Relaxed crystal structures

SrGdCrO4 (C2/m), relaxed in r2SCAN+U:
{"group": "C2/m", "cell": {"a": 12.03, "b": 5.389, "c": 5.537, "beta": 90.26}, "sites": [["Sr", "4i", 0.1425, 0, 0.5059], ["Gd", "4i", 0.3607, 0, 0.0247], ["Cr", "2a", 0, 0, 0], ["Cr", "2d", 0, 0.5, 0.5], ["O", "4i", 0.173, 0, 0.9685], ["O", "4i", 0.3367, 0, 0.4322], ["O", "8j", 0.0144, 0.2607, 0.2373]]}

Ba2CrTaO6 (Fm-3m), relaxed in r2SCAN+U:
{"group": "Fm-3m", "cell": {"a": 8.061}, "sites": [["Ba", "8c", 0.25, 0.25, 0.25], ["Cr", "4a", 0, 0, 0], ["Ta", "4b", 0.5, 0.5, 0.5], ["O", "24e", 0.2519, 0, 0]]}

Eu2CrTaO6 (Fm-3m), relaxed in r2SCAN+U:
{"group": "Fm-3m", "cell": {"a": 7.885}, "sites": [["Eu", "8c", 0.25, 0.25, 0.25], ["Cr", "4a", 0, 0, 0], ["Ta", "4b", 0.5, 0.5, 0.5], ["O", "24e", 0.2494, 0, 0]]}

Eu2CrTaO6 (Fm-3m), relaxed in HSE06:
{"group": "Fm-3m", "cell": {"a": 7.882}, "sites": [["Eu", "8c", 0.25, 0.25, 0.25], ["Cr", "4a", 0, 0, 0], ["Ta", "4b", 0.5, 0.5, 0.5], ["O", "24e", 0.25, 0, 0]]}

Lu3CrO6 (Ia-3), relaxed in r2SCAN+U:
{"group": "Ia-3", "cell": {"a": 10.093}, "sites": [["Lu", "24d", 0.9628, 0, 0.25], ["Cr", "8b", 0.25, 0.25, 0.25], ["O", "48e", 0.3846, 0.161, 0.3764]]}

Eu2CrTaO6 (Pn-3), relaxed in r2SCAN+U:
{"group": "Pn-3", "origin": 2, "cell": {"a": 7.882}, "sites": [["Eu", "2a", 0.25, 0.25, 0.25], ["Eu", "6d", 0.25, 0.75, 0.75], ["Cr", "4b", 0, 0, 0], ["Ta", "4c", 0.5, 0.5, 0.5], ["O", "24h", 0.2497, 0.5163, 0.4828]]}

Lu3Ga3Cr2O12 (Ia-3d), relaxed in r2SCAN+U:
{"group": "Ia-3d", "cell": {"a": 12.176}, "sites": [["Lu", "24c", 0.125, 0, 0.25], ["Cr", "16a", 0, 0, 0], ["Ga", "24d", 0.375, 0, 0.25], ["O", "96h", 0.9734, 0.0577, 0.1511]]}

Lu2Cr2O7 (I41/a), relaxed in r2SCAN+U:
{"group": "I4_1/a", "origin": 2, "cell": {"a": 6.966, "c": 9.835}, "sites": [["Lu", "8c", 0, 0, 0], ["Cr", "8d", 0, 0, 0.5], ["O", "4a", 0, 0.25, 0.125], ["O", "8e", 0, 0.25, 0.4197], ["O", "16f", 0.2036, 0.0442, 0.6311]]}

Bi3Ga3Cr2O12 (Ia-3d), relaxed in r2SCAN+U:
{"group": "Ia-3d", "cell": {"a": 12.54}, "sites": [["Bi", "24c", 0.125, 0, 0.25], ["Cr", "16a", 0, 0, 0], ["Ga", "24d", 0.375, 0, 0.25], ["O", "96h", 0.969, 0.0518, 0.1483]]}

Ba2CrWO6 (I4/mmm), relaxed in r2SCAN+U:
{"group": "I4/mmm", "cell": {"a": 5.73, "c": 7.894}, "sites": [["Ba", "4d", 0, 0.5, 0.25], ["Cr", "2a", 0, 0, 0], ["W", "2b", 0, 0, 0.5], ["O", "4e", 0, 0, 0.2568], ["O", "8h", 0.2496, 0.2496, 0]]}

Bi3Cr3O11 (Pn-3), relaxed in r2SCAN+U:
{"group": "Pn-3", "origin": 2, "cell": {"a": 9.168}, "sites": [["Bi", "8e", 0.3866, 0.3866, 0.3866], ["Bi", "4b", 0, 0, 0], ["Cr", "12g", 0.4043, 0.75, 0.25], ["O", "8e", 0.1469, 0.1469, 0.1469], ["O", "12f", 0.6167, 0.25, 0.25], ["O", "24h", 0.5884, 0.2464, 0.5393]]}
